Relaxed structures: HfSe3 on SnSe2

In the stack, the two sheets are strained by up to about 3% to share a cell.

The stack (Hf12Se56Sn10), relaxed in r2SCAN+rVV10:
78
Lattice="6.5942 0 0 -0.2479 18.7572 0 0 0 26.8478" pbc="T T F"
Se 4.399 0.002 6.997
Se 1.079 1.878 6.992
Se 4.352 3.752 6.989
Se 1.027 5.626 6.983
Se 4.301 7.505 6.978
Se 0.976 9.379 6.979
Se 4.25 11.259 6.977
Se 0.929 13.137 6.983
Se 4.199 15.01 6.988
Se 0.879 16.887 6.991
Sn 0.001 0.001 8.587
Sn 3.274 1.878 8.587
Sn -0.048 3.753 8.583
Sn 3.223 5.63 8.574
Sn -0.099 7.504 8.574
Sn 3.174 9.378 8.568
Sn 6.444 11.252 8.568
Sn 3.123 13.128 8.576
Sn -0.199 15.004 8.581
Sn 3.073 16.879 8.586
Se 2.194 -0.001 10.185
Se 5.473 1.878 10.186
Se 2.153 3.759 10.178
Se 5.423 5.634 10.17
Se 2.104 7.501 10.166
Se 5.363 9.379 10.164
Se 2.041 11.245 10.162
Se 5.312 13.116 10.168
Se 1.989 14.997 10.181
Se 5.268 16.871 10.181
Se 3.555 1.375 13.699
Se 1.615 2.714 13.717
Se 5.711 4.494 13.714
Se 3.782 5.849 13.695
Se 1.271 7.619 13.727
Se 5.938 8.976 13.732
Se 3.43 10.752 13.697
Se 1.499 12.105 13.716
Se 5.599 13.885 13.734
Se 3.663 15.23 13.697
Se 1.149 17.001 13.698
Se 5.818 18.36 13.706
Hf 1.514 0.482 15.304
Hf 3.665 3.61 15.303
Hf 5.822 6.735 15.309
Hf 1.39 9.864 15.311
Hf 3.544 12.993 15.305
Hf 5.7 16.121 15.306
Se 5.886 2.048 16.285
Se 1.448 5.173 16.285
Se 3.606 8.3 16.285
Se 5.763 11.427 16.286
Se 1.325 14.554 16.285
Se 3.482 17.679 16.283
Se 2.59 2.048 17.253
Se 4.744 5.173 17.253
Se 0.309 8.3 17.256
Se 2.467 11.428 17.254
Se 4.621 14.554 17.253
Se 0.186 17.679 17.253
Hf 4.808 0.485 18.232
Hf 0.37 3.611 18.233
Hf 2.528 6.737 18.233
Hf 4.684 9.863 18.233
Hf 0.247 12.99 18.233
Hf 2.405 16.116 18.233
Se 0.258 1.372 19.828
Se 4.921 2.723 19.828
Se 2.415 4.499 19.828
Se 0.485 5.851 19.827
Se 4.573 7.625 19.828
Se 2.641 8.975 19.829
Se 0.134 10.751 19.828
Se 4.797 12.102 19.828
Se 2.291 13.878 19.828
Se 0.361 15.23 19.827
Se 4.449 17.003 19.828
Se 2.518 18.354 19.829
